Relaxed structures: Im-3m Na(110) on P63/mmc Ti2GaC(0001)

5 cells of Na(110) on 8 of Ti2GaC(0001), with [1-10] along [11-20]; the film is strained by +3.6% and +1.5% in the plane and −1.6% along its normal. The learned potential PET-MAD placed the film on the substrate, for up to three pairs of terminations. DFT then relaxed up to 6 Å on each side of the interface, with the rest of the substrate held and the rest of the film rigid, and the same atoms of each slab alone.

The interface (C16Ga16Na20Ti32), relaxed in r2SCAN+rVV10:
84
Lattice="-6.1288 0 0 3.0644 -10.6153 0 0 0 35.84" pbc="T T F"
Ga -3.063 -8.847 6.583
Ga 0.001 -8.847 6.583
Ga -1.531 -6.193 6.583
Ga 1.534 -6.193 6.583
Ga -3.063 -3.539 6.583
Ga 0.001 -3.539 6.583
Ga -4.595 -0.885 6.583
Ga -1.531 -0.885 6.583
Ti -1.534 -9.73 8.709
Ti 1.53 -9.73 8.709
Ti -3.066 -7.077 8.709
Ti -0.002 -7.077 8.709
Ti -4.598 -4.423 8.709
Ti -1.534 -4.423 8.709
Ti -3.066 -1.769 8.709
Ti -0.002 -1.769 8.709
C -1.534 -7.962 9.866
C 1.53 -7.962 9.866
C -3.067 -5.308 9.866
C -0.002 -5.308 9.866
C -4.599 -2.654 9.866
C -1.534 -2.654 9.866
C -3.066 -0.001 9.866
C -0.002 -0.001 9.866
Ti -3.067 -8.846 11.006
Ti -0.002 -8.846 11.006
Ti -1.535 -6.192 11.006
Ti 1.53 -6.192 11.006
Ti -3.067 -3.538 11.006
Ti -0.002 -3.538 11.006
Ti -4.599 -0.884 11.006
Ti -1.535 -0.884 11.006
Ga -1.532 -9.731 13.164
Ga 1.532 -9.731 13.164
Ga -3.064 -7.077 13.164
Ga 0 -7.077 13.164
Ga -4.597 -4.423 13.164
Ga -1.532 -4.423 13.164
Ga -3.064 -1.769 13.164
Ga 0 -1.769 13.164
Ti -3.065 -8.841 15.335
Ti -0.003 -8.848 15.337
Ti -1.537 -6.19 15.337
Ti 1.533 -6.188 15.338
Ti -3.068 -3.537 15.34
Ti 0 -3.539 15.334
Ti -4.592 -0.882 15.338
Ti -1.541 -0.881 15.336
C 3.063 -10.61 16.49
C -1.539 -7.96 16.498
C 1.532 -7.958 16.495
C -3.066 -5.302 16.504
C 0 -5.309 16.496
C -4.599 -2.652 16.499
C -1.536 -2.651 16.494
C -3.065 -0.001 16.509
Ti -1.537 -9.732 17.612
Ti 1.543 -9.722 17.608
Ti -3.07 -7.066 17.616
Ti -0.005 -7.088 17.595
Ti -4.603 -4.419 17.62
Ti -1.52 -4.419 17.605
Ti -3.067 -1.781 17.625
Ti -0.009 -1.759 17.585
Na -2.77 -8.518 20.518
Na -2.783 -4.197 20.529
Na -2.791 -0.022 20.511
Na 0.337 -6.21 20.555
Na 0.336 -2.231 20.585
Na 0.113 -8.471 23.538
Na -2.957 -10.613 23.557
Na -2.953 -6.347 23.55
Na 0.105 -4.229 23.627
Na -2.957 -2.113 23.579
Na 0.091 -10.599 26.594
Na -2.973 -8.476 26.594
Na 0.091 -6.353 26.594
Na -2.973 -4.23 26.594
Na 0.091 -2.107 26.594
Na -2.973 -10.595 29.503
Na 0.091 -8.472 29.503
Na -2.973 -6.349 29.503
Na 0.091 -4.226 29.503
Na -2.973 -2.103 29.503

The strained slab of Im-3m Na(110) alone (Na20), relaxed in r2SCAN+rVV10:
20
Lattice="-6.1288 0 0 3.0644 -10.6153 0 0 0 22.4" pbc="T T F"
Na 0.094 -10.593 6.854
Na -2.975 -8.469 6.868
Na 0.088 -6.348 6.854
Na -2.969 -4.225 6.851
Na 0.086 -2.101 6.862
Na -2.992 -10.592 9.726
Na 0.074 -8.468 9.719
Na -2.986 -6.34 9.725
Na 0.071 -4.23 9.722
Na -2.992 -2.101 9.717
Na 0.081 -10.589 12.64
Na -2.983 -8.466 12.64
Na 0.081 -6.343 12.64
Na -2.983 -4.22 12.64
Na 0.081 -2.097 12.64
Na -2.983 -10.585 15.549
Na 0.081 -8.462 15.549
Na -2.983 -6.339 15.549
Na 0.081 -4.216 15.549
Na -2.983 -2.093 15.549

The interface (C16Ga16Na20Ti32), relaxed in r2SCAN+rVV10:
84
Lattice="-6.1288 0 0 3.0644 -10.6153 0 0 0 35.84" pbc="T T F"
Ti -3.063 -8.846 6.843
Ti 0.001 -8.846 6.843
Ti -1.531 -6.192 6.843
Ti 1.533 -6.192 6.843
Ti -3.063 -3.539 6.843
Ti 0.001 -3.539 6.843
Ti -4.596 -0.885 6.843
Ti -1.531 -0.885 6.843
C -1.53 -7.962 7.987
C 1.535 -7.962 7.987
C -3.062 -5.308 7.987
C 0.003 -5.308 7.987
C -4.594 -2.655 7.987
C -1.53 -2.655 7.987
C -6.126 -0.001 7.987
C -3.062 -0.001 7.987
Ti -1.529 -9.73 9.128
Ti 1.535 -9.73 9.128
Ti -3.061 -7.076 9.128
Ti 0.003 -7.076 9.128
Ti -4.593 -4.423 9.128
Ti -1.529 -4.423 9.128
Ti -3.061 -1.769 9.128
Ti 0.003 -1.769 9.128
Ga -3.064 -8.846 11.29
Ga 0 -8.846 11.29
Ga -1.532 -6.192 11.29
Ga 1.532 -6.192 11.29
Ga -3.064 -3.538 11.29
Ga 0 -3.538 11.29
Ga -4.597 -0.885 11.29
Ga -1.532 -0.885 11.29
Ti -1.544 -9.734 13.482
Ti 1.553 -9.741 13.463
Ti -3.046 -7.085 13.472
Ti -0.004 -7.074 13.463
Ti -4.591 -4.418 13.469
Ti -1.531 -4.427 13.472
Ti -3.065 -1.776 13.467
Ti 0.005 -1.766 13.488
C -3.056 -10.61 14.628
C -1.539 -7.969 14.62
C 1.537 -7.966 14.569
C -3.041 -5.318 14.608
C 0.004 -5.298 14.6
C -1.542 -2.664 14.618
C -4.598 -2.647 14.621
C -3.05 -0.009 14.579
Ti 0.012 -8.86 15.701
Ti 1.555 -6.203 15.707
Ti -1.526 -0.897 15.745
Ti -3.101 -8.83 15.812
Ti -1.49 -6.208 15.794
Ti -3.084 -3.553 15.752
Ti -0.014 -3.538 15.758
Ti -4.547 -0.87 15.782
Ga 0.763 -10.291 17.938
Ga 0.767 -7.517 17.87
Ga 0.792 -4.824 17.907
Ga -1.738 -4.376 17.943
Ga -2.971 -6.694 18.046
Ga -3.433 -2.156 18.013
Ga -5.986 -0.353 17.988
Ga -1.506 -8.838 18.076
Na -0.677 -2.409 19.988
Na 2.392 -8.818 20.294
Na -0.787 -6.468 20.31
Na -3.677 -4.375 20.431
Na -3.908 -0.316 20.488
Na -3.699 -6.628 23.331
Na -0.631 -4.439 23.314
Na -0.661 -0.298 23.284
Na -0.651 -8.703 23.353
Na -3.707 -2.377 23.409
Na 2.428 -8.737 26.397
Na -0.637 -6.614 26.397
Na -3.701 -4.49 26.397
Na -0.637 -2.368 26.397
Na -3.701 -0.244 26.397
Na -0.637 -8.733 29.305
Na -3.701 -6.61 29.305
Na -0.637 -4.487 29.305
Na -3.701 -2.363 29.305
Na -0.637 -0.24 29.305
